Relaxed point defects in GeO2 (P42/mnm)

Each is one defect in a periodic cell, named by the atoms that it adds and removes. Nearby atoms may have rearranged, and its site needn't be the most stable one. Unless it was free, the lattice is the bulk crystal's, which may come from another functional.

One O vacancy (Ge32O63), relaxed in r2SCANh:
95
Lattice="0 8.7845 -5.7191 8.7845 8.7845 -11.4382 0 -17.5691 0" pbc="T T T"
O 7.968 0.875 -15.761
O 7.928 5.26 -15.724
O 7.931 9.638 -15.724
O 7.924 14.026 -15.727
O 7.449 -1.336 -14.315
O 7.449 3.043 -14.306
O 7.449 7.449 -14.28
O 7.449 11.828 -14.29
O 7.928 -3.524 -12.871
Ge 6.592 -2.192 -12.867
O 7.931 0.854 -12.871
Ge 6.591 2.199 -12.87
O 7.924 5.242 -12.869
Ge 6.562 6.562 -12.889
Ge 6.58 10.994 -12.864
O 7.968 9.66 -12.835
O 7.419 -5.714 -11.438
Ge 8.774 -4.37 -11.438
O 5.733 -3.051 -11.438
O 7.446 -1.339 -11.438
Ge 4.414 -0.01 -11.438
O 5.744 1.345 -11.438
O 7.449 3.047 -11.438
Ge 4.409 4.409 -11.438
Ge 8.784 4.387 -11.438
O 5.731 5.731 -11.438
O 7.405 7.405 -11.438
Ge 8.678 8.678 -11.438
O 5.744 10.116 -11.438
Ge 6.58 -6.575 -10.012
O 5.231 -5.255 -10.006
O 3.53 -3.554 -10.006
Ge 6.592 -2.192 -10.009
O 5.26 -0.856 -10.005
O 3.548 0.832 -10.025
Ge 6.591 2.199 -10.006
O 5.269 3.552 -9.998
O 3.552 5.269 -9.998
Ge 6.562 6.562 -9.987
O 5.242 7.924 -10.007
O 3.544 9.639 -10.004
Ge 4.393 -8.785 -8.577
O 5.747 -7.449 -8.585
Ge 4.367 -4.418 -8.572
O 5.729 -3.056 -8.593
O 3.043 -1.336 -8.587
Ge 4.393 0 -8.58
O 5.747 1.336 -8.572
O 3.031 3.031 -8.618
Ge 4.367 4.367 -8.586
O 5.729 5.729 -8.564
O 3.043 7.449 -8.57
O 3.031 -5.754 -8.539
O 5.26 -9.641 -7.152
O 5.269 -5.233 -7.159
O 3.552 -3.515 -7.159
Ge 2.199 -2.194 -7.151
O 3.544 0.854 -7.153
Ge 2.199 2.199 -7.167
O 5.231 3.53 -7.151
O 3.53 5.231 -7.151
O 3.548 -7.953 -7.132
Ge 2.164 -6.621 -7.053
O 5.242 -0.86 -7.15
Ge 2.21 6.58 -7.145
O 3.07 -10.15 -5.719
O 3.113 -5.671 -5.719
O 1.345 -3.04 -5.719
O 3.047 -1.336 -5.719
Ge 0.007 0.007 -5.719
Ge 4.387 -0.001 -5.719
O 1.346 1.346 -5.719
O 3.046 3.046 -5.719
Ge 4.389 4.389 -5.719
O 1.331 5.744 -5.719
Ge 2.164 -6.621 -4.385
Ge 2.21 -10.989 -4.293
O 0.875 -9.601 -4.322
O 0.832 -5.236 -4.306
Ge 2.199 -2.194 -4.287
O 0.854 -0.854 -4.286
Ge 2.199 2.199 -4.271
O 0.854 3.544 -4.285
Ge 0 -13.176 -2.858
O 1.336 -11.822 -2.866
Ge 0.013 -8.772 -2.859
O 1.337 -7.448 -2.867
Ge 0 -4.392 -2.861
O 1.336 -3.037 -2.853
Ge 0.013 0.013 -2.86
O 1.337 1.337 -2.852
O 0.832 -14.021 -1.413
O 0.854 -9.638 -1.433
O 0.854 -5.241 -1.434
O 0.875 -0.817 -1.397
